Relaxed point defects in Li2In2GeSe6 (Cc)

Each is one defect in a periodic cell, named by the atoms that it adds and removes. Nearby atoms may have rearranged, and its site needn't be the most stable one. Unless it was free, the lattice is the bulk crystal's, which may come from another functional.

One Se vacancy (Ge6In12Li12Se35, charge +2), loosely relaxed in r2SCAN+rVV10:
65
Lattice="-4.4341 0 11.892 12.7635 0 0.0941 6.3817 11.172 0.047" pbc="T T T"
Li 6.322 4.569 0.09
In 10.657 4.215 0.157
In 17.083 7.931 0.189
Li 12.807 8.008 0.259
Se 8.611 5.735 0.722
Se 15.007 9.413 0.789
Se 10.838 1.998 1.532
Se 4.462 5.737 1.508
Se 10.938 9.326 1.634
Li 8.304 8.88 1.939
Li 8.359 1.563 2.046
Li 14.677 5.493 2.006
Ge 8.755 5.501 3.043
Ge 15.169 9.204 3.111
Ge 2.394 1.749 3.425
Se 4.648 1.872 3.447
Se 7.514 11.053 3.632
Se 7.599 3.583 3.674
Se 10.991 5.582 3.728
Se 4.636 9.315 3.696
In 11.556 3.022 3.806
Se 1.369 3.722 3.779
In 5.273 6.763 3.771
Se 13.919 7.35 3.768
In 11.735 10.439 3.84
Se 7.801 7.387 4.051
Se 14.23 11.112 4.106
Se 4.391 5.622 5.933
Se 10.795 1.907 6.012
Li 4.297 3.031 5.98
Se 10.75 9.35 5.982
Li 4.05 10.468 5.981
In 8.543 3.243 6.104
Li 10.526 6.657 6.075
In 2.12 6.901 6.097
In 8.517 10.652 6.156
Se 6.467 1.744 6.635
Se 12.785 5.429 6.739
Se 6.384 9.295 6.704
Se 2.302 1.796 7.336
Se 8.637 5.437 7.511
Se 15.033 9.145 7.533
Li -0.308 2.194 8.008
Li 6.042 5.872 8.011
Li 12.485 9.529 7.997
Ge 6.621 1.95 8.951
Ge 0.124 5.674 8.975
Ge 6.434 9.516 9.018
In 3.268 1.06 9.643
Se 5.269 3.751 9.616
Se 2.369 5.591 9.632
Se 8.815 1.838 9.719
Se 11.65 7.564 9.67
In 3.036 8.13 9.714
Se -1.083 0.224 9.819
In 9.46 4.397 9.754
Se 5.637 0.022 9.888
Se -0.793 3.783 10.03
Se 5.585 7.566 9.986
Se 8.622 9.629 9.967
Li 7.674 0.505 11.698
In 7.082 11.124 11.771
Se 2.31 1.954 11.895
Se 8.508 5.459 11.922
Se 2.132 9.255 11.88

One Se vacancy (Ge6In12Li12Se35, charge -2), relaxed in r2SCAN+rVV10:
65
Lattice="-4.4341 0 11.892 12.7635 0 0.0941 6.3817 11.172 0.047" pbc="T T T"
In 4.329 0.542 0.128
Li 12.954 0.809 0.228
In 10.788 4.188 0.194
In 17.12 8.014 0.234
Li 12.614 8.309 0.253
Se 2.351 2.096 0.749
Se 8.67 5.626 0.705
Se 15 9.427 0.777
Se 4.555 5.73 1.43
Se 10.96 1.956 1.55
Se 10.938 9.692 1.736
Li 8.375 1.426 2.022
Li 14.758 5.071 1.991
Li 8.394 9.17 2.175
Ge 8.77 5.384 3.028
Ge 2.834 1.761 3.146
Ge 15.172 9.194 3.107
Se 1.168 0.018 3.63
Se 7.499 3.489 3.601
Se 14.064 7.208 3.631
Se 4.701 9.26 3.582
Se 11.003 5.426 3.716
In 5.297 6.726 3.733
In 11.838 2.887 3.857
Se 7.83 7.302 4.018
In 5.184 0.073 4.076
Se 1.522 3.673 4.052
Se 14.356 11.074 4.149
Li 4.021 10.434 5.848
Se 4.396 5.602 5.919
Se 10.757 1.868 6.027
Li 3.914 3.03 5.973
In 8.439 3.097 6.027
Li 10.471 6.695 5.983
In 2.098 6.886 5.999
Se 10.704 9.294 6.002
In 8.46 10.555 6.048
Se 6.234 1.744 6.577
Se 12.74 5.492 6.713
Se 6.307 9.196 6.658
Se 2.201 1.64 7.422
Se 8.615 5.336 7.42
Se 14.981 9.123 7.478
Li -0.342 2.148 7.976
Li 6.074 5.886 7.978
Li 12.342 9.611 7.984
Ge 6.522 1.983 8.941
Ge 0.124 5.722 8.934
Ge 6.495 9.43 8.975
Se -1.088 0.142 9.604
Se 2.369 5.602 9.577
In 3.044 0.659 9.688
Se 8.753 1.848 9.73
Se 5.359 3.888 9.66
In 9.401 4.383 9.736
Se 11.729 7.624 9.695
In 3.022 8.157 9.677
Se 8.695 9.298 9.749
Se -0.819 3.83 9.94
Se 5.57 0.078 9.955
Se 5.542 7.523 9.956
Se 2.199 1.842 11.85
Li 1.988 4.461 11.894
Se 8.559 5.578 11.9
Se 2.206 9.28 11.879

One Se vacancy (Ge6In12Li12Se35, charge +1, atomic moments summing to 0.6 μB), relaxed in r2SCAN+rVV10:
65
Lattice="-4.4341 0 11.892 12.7635 0 0.0941 6.3817 11.172 0.047" pbc="T T T"
Li 6.333 4.564 0.138
In 10.664 4.214 0.185
In 17.081 7.923 0.214
Li 12.815 8.008 0.273
Se 8.625 5.746 0.742
Se 15.007 9.406 0.805
Se 4.452 5.728 1.53
Se 10.828 2.008 1.573
Se 10.957 9.304 1.662
Li 8.292 8.963 2.03
Li 8.328 1.596 2.122
Li 14.642 5.404 2.119
Ge 2.394 1.734 2.718
Ge 8.778 5.499 3.066
Ge 15.166 9.195 3.133
Se 4.639 1.839 3.463
Se 7.58 11.047 3.59
Se 7.556 3.619 3.688
Se 11.014 5.566 3.735
Se 4.644 9.308 3.673
In 11.703 3.02 3.819
Se 1.479 3.614 3.838
In 5.29 6.761 3.789
Se 13.923 7.334 3.777
In 11.709 10.495 3.864
Se 7.819 7.381 4.08
Se 14.242 11.097 4.14
Li 4.169 2.998 5.823
Se 4.395 5.61 5.943
Se 10.797 1.912 5.997
Se 10.739 9.374 6.008
Li 4.061 10.465 5.959
In 8.524 10.763 6.038
In 8.545 3.233 6.089
Li 10.536 6.68 6.065
In 2.126 6.887 6.09
Se 6.427 1.795 6.638
Se 12.789 5.423 6.749
Se 6.403 9.365 6.702
Se 2.284 1.832 7.36
Se 8.647 5.425 7.514
Se 15.03 9.13 7.535
Li -0.321 2.171 8.008
Li 6.05 5.866 7.997
Li 12.472 9.528 7.995
Ge 6.598 1.965 8.953
Ge 0.119 5.666 8.984
Ge 6.439 9.536 9.013
In 3.238 1.048 9.642
Se 5.276 3.774 9.643
Se 8.791 1.83 9.73
Se 2.356 5.581 9.667
Se 11.659 7.564 9.684
In 3.031 8.12 9.719
In 9.446 4.384 9.764
Se 5.622 0.031 9.887
Se -1.09 0.223 9.852
Se -0.806 3.773 10.028
Se 5.585 7.567 9.953
Se 8.61 9.632 9.999
Li 7.645 0.505 11.732
In 7.067 11.122 11.819
Se 2.312 1.945 11.909
Se 8.525 5.447 11.946
Se 2.134 9.245 11.889

One Se vacancy (Ge6In12Li12Se35, charge -1, atomic moments summing to 0.6 μB), relaxed in r2SCAN+rVV10:
65
Lattice="-4.4341 0 11.892 12.7635 0 0.0941 6.3817 11.172 0.047" pbc="T T T"
In 4.391 0.517 0.105
Li 13.038 0.871 0.184
In 10.793 4.212 0.226
In 17.102 8.033 0.24
Li 12.703 8.213 0.163
Se 8.662 5.642 0.707
Se 14.973 9.444 0.777
Se 2.511 2.104 0.902
Se 4.568 5.776 1.459
Se 11.022 1.97 1.551
Se 10.876 9.528 1.576
Li 8.426 1.438 2.011
Li 14.82 5.036 2.033
Li 8.308 9.084 2.109
Ge 8.765 5.387 3.026
Ge 15.08 9.194 3.108
Ge 2.835 1.622 3.259
Se 7.536 3.476 3.599
Se 4.588 9.327 3.641
Se 11.008 5.453 3.708
Se 14.033 7.186 3.652
Se 7.503 11.125 3.668
In 5.275 6.798 3.76
In 11.458 10.954 3.834
In 11.875 2.925 3.865
Se 7.831 7.308 4.023
Se 1.61 3.605 4.118
Se 14.156 11.086 4.11
Li 10.489 6.744 5.95
Se 10.7 9.391 5.93
Se 10.755 1.877 5.999
In 8.478 3.178 6.04
Se 4.403 5.668 5.953
In 2.093 6.912 6.029
Li 4.032 10.44 5.951
Li 3.902 3.133 6.128
In 8.399 10.566 6.068
Se 6.269 1.857 6.6
Se 12.731 5.515 6.721
Se 6.288 9.171 6.682
Se 2.185 1.642 7.426
Se 8.646 5.419 7.419
Se 14.972 9.144 7.507
Li -0.354 2.154 7.953
Li 6.094 5.917 7.998
Li 12.369 9.591 7.971
Ge 6.501 1.979 8.94
Ge 0.121 5.712 8.949
Ge 6.479 9.415 8.998
Se -1.065 0.161 9.605
Se 8.754 1.851 9.599
Se 2.366 5.591 9.592
In 3.036 0.641 9.676
Se 5.397 3.892 9.665
In 9.406 4.401 9.707
Se 11.72 7.615 9.702
In 3.003 8.147 9.703
Se 8.708 9.278 9.684
Se 5.57 0.068 9.919
Se -0.825 3.805 9.929
Se 5.529 7.527 10.001
Se 2.238 1.817 11.854
Li 1.975 4.457 11.919
Se 8.601 5.536 11.914
Se 2.178 9.319 11.875

One Ge vacancy (Ge5In12Li12Se36, charge -4), relaxed in r2SCAN+rVV10:
65
Lattice="-4.4341 0 11.892 12.7635 0 0.0941 6.3817 11.172 0.047" pbc="T T T"
Li 12.773 0.757 0.095
Se 6.641 1.872 0.059
Li 6.551 4.505 0.115
Li 12.752 8.292 0.2
In 10.833 4.213 0.344
In 17.12 7.991 0.254
Se 2.066 2.089 0.511
Se 8.748 5.739 0.748
Se 15.054 9.49 0.815
In 4.251 0.932 0.924
Se 4.608 5.747 1.474
Se 10.908 1.924 1.59
Li 2.137 4.361 1.627
Se 10.906 9.523 1.65
Li 8.278 9.222 2.135
Li 8.274 1.627 2.163
Ge 8.92 5.529 3.088
Ge 15.191 9.218 3.151
Se 4.716 1.815 3.448
Se 1.211 0.105 3.565
Se 7.52 3.713 3.628
Se 14.074 7.248 3.607
Se 4.695 9.344 3.638
Se 11.1 5.359 3.73
In 12.396 2.306 3.809
In 5.331 6.782 3.778
Se 1.485 3.97 4.008
Se 7.86 7.43 4.025
In 11.663 10.55 3.951
Se 14.259 11.07 4.218
Li 3.471 3.06 5.309
Se 4.405 5.594 5.911
Li 10.545 6.688 5.878
Se 10.821 1.817 5.982
In 8.573 3.164 5.973
In 2.093 6.837 5.957
Se 10.635 9.393 6.048
Li 4.069 10.418 5.991
In 8.338 10.771 5.988
Se 6.275 1.974 6.545
Se 12.753 5.471 6.742
Se 6.328 9.266 6.733
Se 2.129 1.741 7.476
Se 8.703 5.368 7.452
Se 14.974 9.081 7.493
Li 6.102 5.807 7.975
Li 12.375 9.587 8.022
Li -0.459 1.967 8.145
Ge 6.465 2.009 8.87
Ge 0.116 5.706 8.957
Ge 6.46 9.508 9.068
Se 8.675 1.811 9.611
Se 2.362 5.591 9.637
In 2.896 0.686 9.744
Se 5.424 3.905 9.743
Se 11.741 7.637 9.723
In 3.066 8.127 9.682
Se 8.719 9.292 9.698
In 9.407 4.322 9.767
Se -1.001 0.138 9.92
Se 5.476 0.116 9.854
Se 5.576 7.487 9.909
Se -0.813 3.833 10.015
Se 8.619 5.557 11.926
Se 2.19 9.283 11.856

One Ge vacancy (Ge5In12Li12Se36, charge -3, atomic moments summing to 0.6 μB), loosely relaxed in r2SCAN+rVV10:
65
Lattice="-4.4341 0 11.892 12.7635 0 0.0941 6.3817 11.172 0.047" pbc="T T T"
Li 6.569 4.524 0.195
Li 12.797 8.248 0.196
In 10.806 4.231 0.29
In 17.113 7.964 0.277
In 4.314 0.798 0.822
Se 8.774 5.8 0.756
Se 15.062 9.486 0.82
Se 1.916 1.752 0.905
Se 4.596 5.721 1.497
Se 10.859 1.964 1.572
Li 2.139 4.295 1.638
Se 10.949 9.441 1.66
Li 8.309 9.185 2.103
Li 8.244 1.621 2.157
Ge 8.908 5.525 3.092
Ge 15.212 9.21 3.156
Se 1.16 0.201 3.406
Se 4.727 1.776 3.391
Se 7.503 3.715 3.623
Se 14.117 7.232 3.632
Se 4.721 9.33 3.638
In 12.173 2.604 3.822
Se 11.103 5.355 3.76
In 5.341 6.768 3.788
In 11.71 10.536 3.934
Se 1.508 3.955 4.039
Se 7.873 7.435 4.047
Se 14.286 11.071 4.218
Li 3.591 3.057 5.322
Se 4.422 5.578 5.919
Li 10.601 6.664 5.942
In 8.403 10.891 5.872
Se 10.785 1.839 5.987
In 8.534 3.18 5.983
In 2.086 6.769 5.982
Se 10.636 9.417 6.025
Li 4.012 10.427 5.965
Se 6.273 1.954 6.566
Se 6.348 9.44 6.698
Se 12.765 5.38 6.815
Se 2.198 1.804 7.441
Se 8.694 5.398 7.431
Se 14.95 9.038 7.482
Li 6.112 5.849 7.945
Li 12.369 9.59 8.028
Li -0.391 2.045 8.081
Ge 6.485 2.024 8.887
Ge 0.106 5.679 9.031
Ge 6.495 9.572 9.047
Se 8.718 1.801 9.575
In 2.919 0.716 9.717
Se 5.431 3.937 9.704
In 9.373 4.342 9.726
Se 2.349 5.549 9.7
Se 11.712 7.606 9.745
In 3.02 8.09 9.675
Se 8.733 9.325 9.706
Se 5.563 7.555 9.843
Se 5.501 0.139 9.882
Se -0.945 0.222 9.923
Se -0.863 3.787 10.045
Li 8.16 0.687 11.881
Se 2.205 1.888 11.932
Se 8.645 5.499 11.945
Se 2.178 9.253 11.851

One In vacancy (Ge6In11Li12Se36, charge -3), relaxed in r2SCAN+rVV10:
65
Lattice="-4.4341 0 11.892 12.7635 0 0.0941 6.3817 11.172 0.047" pbc="T T T"
Se 6.582 1.997 0.082
In 10.764 4.299 0.135
Li 12.835 0.897 0.239
In 17.134 7.982 0.216
Li 12.752 8.394 0.26
Se 2.295 1.97 0.634
Se 8.699 5.789 0.708
Se 15.107 9.494 0.854
Se 4.577 5.736 1.442
Se 10.864 2.081 1.525
Li 2.035 4.505 1.489
Se 10.828 9.037 1.714
Li 8.25 1.51 1.9
Li 8.361 9.04 2.079
Ge 2.394 1.699 2.888
Ge 8.788 5.477 3.017
Ge 15.165 9.189 3.182
Se 7.585 3.564 3.609
Se 11.014 5.589 3.724
Se 14.106 7.181 3.669
In 11.606 10.343 3.669
Se 7.55 11.022 3.716
Se 4.554 1.732 3.8
In 11.708 3.06 3.806
In 5.215 6.747 3.764
Se 4.582 9.294 3.917
Se 1.468 3.622 3.971
Se 7.767 7.323 4.025
Se 14.115 11.064 4.079
Se 10.749 1.902 5.935
Li 3.983 2.933 6.007
In 8.489 3.205 6.045
Se 4.384 5.573 5.959
Li 10.507 6.76 6.011
In 2.128 6.918 6.046
Se 10.817 9.343 6.029
In 8.574 10.65 6.125
Li 4.394 10.42 6.588
Se 6.373 1.809 6.662
Se 12.759 5.523 6.726
Se 6.63 8.998 6.71
Se 8.684 5.425 7.432
Se 2.184 1.685 7.491
Se 14.947 9.17 7.465
Li 6.119 5.994 7.926
Li -0.418 2.062 7.969
Li 12.384 9.608 8.073
Ge 6.512 2.013 8.985
Ge 0.16 5.731 8.956
Ge 6.505 9.502 9.019
Se 4.928 11.16 9.28
Se 5.386 3.958 9.59
Se 2.387 5.781 9.621
Se 8.722 1.914 9.736
In 9.471 4.432 9.727
Se 11.657 7.589 9.718
In 3.13 8.411 9.69
Se 8.707 9.473 9.817
Se 5.522 0.132 9.937
In 2.946 0.871 9.913
Se -0.763 3.799 9.926
Se 5.577 7.542 9.949
Li 2.128 4.485 11.89
Se 8.587 5.627 11.866
Se 2.148 9.363 11.912

One In vacancy (Ge6In11Li12Se36, charge -2, atomic moments summing to 0.6 μB), relaxed in r2SCAN+rVV10:
65
Lattice="-4.4341 0 11.892 12.7635 0 0.0941 6.3817 11.172 0.047" pbc="T T T"
Se 6.664 2.037 0.079
In 10.755 4.277 0.116
Li 12.781 0.849 0.189
In 17.105 7.983 0.207
Li 12.789 8.3 0.258
Se 2.318 1.822 0.6
Se 8.7 5.784 0.71
Se 15.085 9.497 0.861
Li 2.103 4.466 1.414
Se 10.868 2.079 1.526
Se 4.55 5.748 1.457
Se 10.832 9.068 1.738
Li 8.291 1.508 1.954
Li 8.285 9.041 2.087
Ge 2.405 1.652 2.873
Ge 8.781 5.479 3.024
Ge 15.177 9.195 3.188
Se 7.576 3.571 3.612
Se 11.012 5.62 3.712
Se 14.054 7.227 3.688
Se 7.544 11.014 3.742
Se 4.573 1.715 3.757
In 11.734 3.08 3.783
In 5.216 6.747 3.78
In 11.64 10.344 3.777
Se 1.505 3.634 3.861
Se 4.596 9.296 3.907
Se 7.769 7.331 4.029
Se 14.136 11.077 4.094
Se 10.775 1.934 5.917
Li 4.013 2.941 5.982
In 8.498 3.208 6.046
Se 4.37 5.584 5.962
Li 10.531 6.722 6.039
In 2.115 6.93 6.055
Se 10.807 9.318 6.059
In 8.561 10.639 6.15
Li 4.382 10.437 6.536
Se 6.379 1.809 6.653
Se 12.774 5.487 6.727
Se 6.613 9 6.732
Se 8.665 5.439 7.423
Se 2.207 1.691 7.481
Se 14.958 9.176 7.482
Li 6.103 6.01 7.944
Li -0.396 2.089 7.968
Li 12.412 9.623 8.086
Ge 6.508 2.021 8.974
Ge 0.152 5.733 8.956
Ge 6.486 9.534 9.034
Se -1.444 0.042 9.221
Se 5.369 3.959 9.579
Se 2.381 5.752 9.623
Se 8.719 1.927 9.716
In 9.464 4.445 9.703
Se 11.649 7.598 9.699
In 3.088 8.358 9.699
In 2.973 0.867 9.886
Se -0.775 3.812 9.942
Se 8.684 9.491 9.852
Se 5.536 0.139 9.957
Se 5.563 7.582 9.99
Li 2.034 4.553 11.907
Se 8.59 5.59 11.879
Se 2.13 9.348 11.916

One interstitial Se atom (Ge6In12Li12Se37, charge -2), loosely relaxed in r2SCAN+rVV10:
67
Lattice="-4.4341 0 11.892 12.7635 0 0.0941 6.3817 11.172 0.047" pbc="T T T"
Li 12.905 0.697 0.139
In 4.369 0.53 0.159
In 10.865 4.097 0.222
In 17.152 7.953 0.168
Li 12.863 8.235 0.179
Li 6.273 5.067 0.346
Se 2.252 1.946 0.712
Se 8.843 5.573 0.775
Se 15.084 9.49 0.807
Se 6.671 7.752 1.243
Se 10.983 1.821 1.534
Se 3.98 5.571 1.491
Se 10.924 9.475 1.593
Li 8.35 1.385 1.872
Li 14.369 5.273 2.19
Li 8.509 8.931 2.49
Ge 2.415 1.717 3.027
Ge 8.867 5.425 3.114
Ge 15.167 9.172 3.123
In 5.405 6.76 3.397
Se 7.706 3.459 3.606
Se 4.644 1.849 3.692
Se 13.788 7.367 3.695
Se 7.601 10.991 3.74
In 11.647 2.82 3.849
Se 11.112 5.39 3.753
Se 4.558 9.252 3.877
In 11.719 10.477 3.89
Se 1.386 3.546 4.055
Se 14.23 11.113 4.063
Se 7.987 7.147 4.427
Se 4.503 5.563 5.719
In 2.207 6.743 5.879
Se 10.708 1.8 6.043
Li 4.173 3.008 5.993
Li 10.556 6.717 6.001
In 8.483 3.201 6.099
Se 10.848 9.402 6.094
Li 4.08 10.353 6.101
In 8.563 10.652 6.181
Se 6.401 1.758 6.692
Se 12.82 5.414 6.725
Se 6.439 9.218 6.709
Se 15.062 8.926 7.313
Se 2.199 1.798 7.362
Se 8.69 5.434 7.446
Li -0.338 2.201 7.869
Li 6.07 5.923 7.889
Li 12.763 9.495 8.508
Ge 6.509 2.008 9.014
Ge 0.148 5.653 8.958
Ge 6.543 9.433 9.034
Se -1.003 0.177 9.601
Se 5.417 3.953 9.643
In 3.055 8.084 9.609
In 2.875 0.925 9.718
Se 8.744 1.916 9.698
In 9.454 4.443 9.727
Se 2.36 5.54 9.714
Se 11.542 7.43 9.687
Se 8.757 9.462 9.751
Se -0.812 3.722 9.88
Se 5.335 0.233 9.982
Se 5.584 7.529 9.993
Se 14.308 9.851 10.689
Se 2.068 2.007 11.929
Se 8.57 5.562 11.9

One interstitial Ge atom (Ge7In12Li12Se36, charge +4), relaxed in r2SCAN+rVV10:
67
Lattice="-4.4341 0 11.892 12.7635 0 0.0941 6.3817 11.172 0.047" pbc="T T T"
In 4.35 0.511 0.076
Se 6.631 1.735 0.057
Se 8.443 5.416 0.584
Li 12.851 0.751 0.661
Se 2.326 2.063 0.812
Se 14.771 9.558 0.81
Ge 6.883 7.02 1.237
Se 4.714 5.972 1.278
Se 10.875 9.512 1.58
Se 10.868 1.996 1.759
Li 14.539 4.669 1.835
Li 8.237 1.555 2.191
Li 8.563 9.488 2.385
Ge 8.847 5.364 2.987
Ge 15.166 9.277 3.101
Ge 2.456 1.823 3.153
Se 7.55 7.392 3.505
Se 4.692 9.384 3.53
Se 14.495 7.075 3.637
Se 11.021 5.698 3.665
Se 1.121 0.022 3.772
Se 4.688 1.911 3.788
Se 7.562 3.616 3.762
In 4.553 6.815 3.877
In 11.638 10.532 3.861
In 11.731 3.128 3.959
Se 1.494 3.73 4.108
Se 14.178 11.01 4.274
Se 10.702 9.324 5.95
Li 4.233 10.441 5.958
Se 10.806 1.916 6.052
Se 4.402 5.599 6.098
Li 10.511 6.746 6.067
Li 4.199 2.919 6.153
In 8.565 3.212 6.164
In 2.095 6.878 6.202
In 8.491 10.663 6.23
Se 6.509 1.706 6.742
Se 12.722 5.49 6.655
Se 6.42 9.13 6.673
Se 2.297 1.715 7.527
Se 8.656 5.471 7.463
Se 15.033 9.198 7.48
Li 12.425 9.749 7.89
Li -0.276 2.061 7.985
Li 6.146 5.844 8.138
Ge 0.169 5.665 8.878
Ge 6.534 1.938 9.042
Ge 6.518 9.411 8.997
Se 11.574 7.524 9.436
Se 2.413 5.568 9.515
In 3.188 8.081 9.5
Se -1.147 0.093 9.598
In 9.602 4.635 9.712
Se 8.75 9.304 9.669
In 3.092 0.652 9.764
Se 5.315 3.809 9.772
Se -0.725 3.77 9.92
Se 5.632 0.006 10.008
Se 8.64 2.091 10.136
Se 5.622 7.522 10.092
Li 1.592 4.121 11.563
In 6.985 3.679 11.783
In 12.246 8.138 11.82
Se 2.083 9.025 11.837
Se 8.64 5.657 11.916
Li 8.13 8.227 11.981

One interstitial Ge atom (Ge7In12Li12Se36, charge +2), relaxed in r2SCAN+rVV10:
67
Lattice="-4.4341 0 11.892 12.7635 0 0.0941 6.3817 11.172 0.047" pbc="T T T"
In 4.375 0.544 0.095
In 10.763 4.152 0.196
In 17.057 7.946 0.171
Se 2.248 1.985 0.638
Se 8.674 5.653 0.703
Se 14.915 9.303 0.824
Se 4.569 5.715 1.435
Se 10.856 1.851 1.47
Se 10.807 9.495 1.554
Li 14.808 4.849 1.735
Li 8.248 9.084 1.983
Li 8.291 1.423 2.073
Ge 2.433 1.791 2.952
Ge 8.84 5.452 3.018
Ge 15.117 9.121 3.138
Se 11.175 5.27 3.438
Se 1.069 0.003 3.632
Se 4.642 1.935 3.665
Se 7.646 3.569 3.682
In 5.358 6.729 3.705
Se 4.593 9.256 3.719
In 11.817 2.544 3.784
Se 14.294 6.997 3.849
In 11.54 10.555 3.813
Se 1.417 3.651 3.914
Se 7.919 7.406 3.942
Se 14.109 10.938 4.187
Ge 11.985 6.999 5.084
Se 4.741 5.52 5.941
Se 10.796 1.812 6.041
Li 4.223 2.956 6.05
In 8.548 3.158 6.106
Se 10.547 9.636 6.057
Li 4.133 10.362 6.056
In 8.366 11.046 6.15
In 2.528 6.753 6.318
Li 8.701 7.76 6.433
Se 6.449 1.702 6.667
Se 13.082 5.265 6.66
Se 6.491 9.26 6.67
Se 8.745 5.391 7.455
Se 15.09 9.08 7.544
Se 2.237 1.985 7.555
Li -0.343 2.177 8.031
Li 12.49 9.706 7.997
Li 6.216 5.758 8.123
Ge 0.164 5.75 8.922
Ge 6.58 1.958 8.987
Ge 6.577 9.448 9.013
Se 2.436 5.634 9.517
Se -1.056 0.134 9.587
Se 8.828 1.876 9.617
Se 11.714 7.635 9.574
In 3.101 0.78 9.732
Se 5.348 3.819 9.653
Se 8.811 9.388 9.666
In 9.462 4.424 9.764
In 3.121 8.182 9.785
Se 5.611 0.084 10.005
Se -0.753 3.875 9.965
Se 5.655 7.54 10.003
Li 8.311 0.725 11.914
Se 2.194 1.83 11.93
Li 1.986 4.453 11.89
Se 8.546 5.53 11.907
Se 2.113 9.278 11.895
Li 8.19 8.168 11.951

One interstitial Ge atom (Ge7In12Li12Se36, charge +3, atomic moments summing to 0.7 μB), loosely relaxed in r2SCAN+rVV10:
67
Lattice="-4.4341 0 11.892 12.7635 0 0.0941 6.3817 11.172 0.047" pbc="T T T"
In 4.314 0.503 0.09
Se 6.602 1.708 0.065
Li 12.568 8.216 0.118
Li 12.821 0.765 0.543
Se 8.636 5.086 0.678
Se 2.295 2.047 0.806
Se 14.775 9.524 0.813
Ge 7.005 6.935 0.978
Se 4.667 5.918 1.26
Se 10.83 9.494 1.583
Se 10.875 1.967 1.735
Li 14.678 4.733 1.783
Li 8.262 1.554 2.191
Li 8.495 9.45 2.371
Ge 8.844 5.302 3.03
Ge 2.437 1.811 3.145
Ge 15.174 9.24 3.1
Se 7.544 7.312 3.42
Se 4.692 9.417 3.534
Se 11.007 5.692 3.744
Se 14.509 7.048 3.651
Se 1.12 0.009 3.797
Se 4.67 1.903 3.776
Se 7.564 3.563 3.84
In 4.686 6.818 3.808
In 11.712 3.128 3.928
In 11.624 10.523 3.852
Se 1.481 3.735 4.056
Se 14.166 10.983 4.244
Li 4.238 10.437 5.948
Se 10.708 9.321 5.96
Se 10.842 1.902 6.051
Li 4.245 2.923 6.148
Se 4.467 5.607 6.059
Li 10.563 6.716 6.123
In 8.596 3.181 6.206
In 2.174 6.886 6.195
In 8.488 10.645 6.244
Se 6.546 1.649 6.735
Se 12.815 5.484 6.7
Se 6.413 9.112 6.678
Se 15.014 9.231 7.434
Se 2.305 1.712 7.517
Se 8.669 5.455 7.478
Li 12.406 9.714 7.929
Li -0.26 2.112 7.975
Li 6.136 5.907 8.109
Ge 0.166 5.713 8.924
Ge 6.519 1.947 9.021
Ge 6.492 9.417 9.003
Se 11.53 7.54 9.489
Se -1.153 0.123 9.585
In 3.096 8.282 9.562
Se 5.287 3.831 9.652
In 9.581 4.632 9.749
Se 2.375 5.727 9.668
Se 8.718 9.306 9.694
In 3.077 0.656 9.765
Se -0.726 3.788 9.927
Se 5.609 0.032 10.017
Se 8.608 2.109 10.132
Se 5.531 7.562 10.097
Li 1.646 4.122 11.618
In 6.815 3.767 11.793
Se 1.977 9.288 11.786
Se 8.599 5.647 11.945
In 12.303 8.137 11.864

One interstitial In atom (Ge6In13Li12Se36, charge +3), relaxed in r2SCAN+rVV10:
67
Lattice="-4.4341 0 11.892 12.7635 0 0.0941 6.3817 11.172 0.047" pbc="T T T"
In 4.464 0.439 0.055
In 10.437 4.257 0.108
Se 6.683 9.273 0.069
Se 2.225 1.7 0.639
Se 8.464 5.771 0.734
Se 14.841 8.836 0.875
Li 13.217 3.38 1.218
Se 10.928 2.127 1.54
Se 4.499 5.766 1.542
Se 10.811 9.515 1.64
In 14.646 6.105 1.96
Li 8.296 1.772 2.06
Li 8.245 9.313 2.246
Ge 2.47 1.816 2.959
Ge 8.759 5.595 3.059
Ge 15.179 9.299 3.18
Se 1.41 3.889 3.565
Se 11.024 5.707 3.639
Se 4.668 9.399 3.617
Se 4.65 2.015 3.703
Se 7.609 3.694 3.745
Se 1.106 0.153 3.832
In 11.695 10.633 3.829
Se 7.865 0.081 3.934
In 11.574 3.163 3.902
In 5.338 6.867 3.86
Se 7.853 7.485 4.084
Se 13.918 7.509 4.068
Se 4.511 5.58 5.938
Se 10.843 1.983 6.045
Li 10.666 6.773 6.035
Se 10.857 9.437 5.979
Li 4.266 10.466 6.027
Li 4.306 2.929 6.132
In 8.555 3.267 6.161
In 8.609 10.74 6.194
In 2.29 6.808 6.382
Se 6.539 1.693 6.704
Se 12.876 5.38 6.724
Se 6.515 9.224 6.651
Se 2.389 1.775 7.523
Se 8.764 5.522 7.48
Se 15.153 9.182 7.553
Li 6.207 6.03 7.923
Li -0.167 2.27 8.008
Li 12.578 9.731 8.008
Ge 0.204 5.712 8.946
Ge 6.618 1.98 9.02
Ge 6.627 9.464 8.958
Se -0.969 0.174 9.545
Se 5.401 3.911 9.519
Se 2.477 5.676 9.531
Se 11.797 7.64 9.627
Se 8.842 1.916 9.729
In 9.551 4.433 9.676
Se 8.831 9.332 9.723
In 3.149 0.693 9.761
In 3.156 8.239 9.758
Se 5.676 7.57 9.99
Se 5.686 0.098 10.082
Se -0.719 3.883 10.098
Li 1.895 4.369 11.766
Li 7.753 8.179 11.803
Li 8.098 0.599 11.868
Se 2.227 1.82 11.917
Se 8.447 5.587 11.861
In 12.802 7.994 12.015
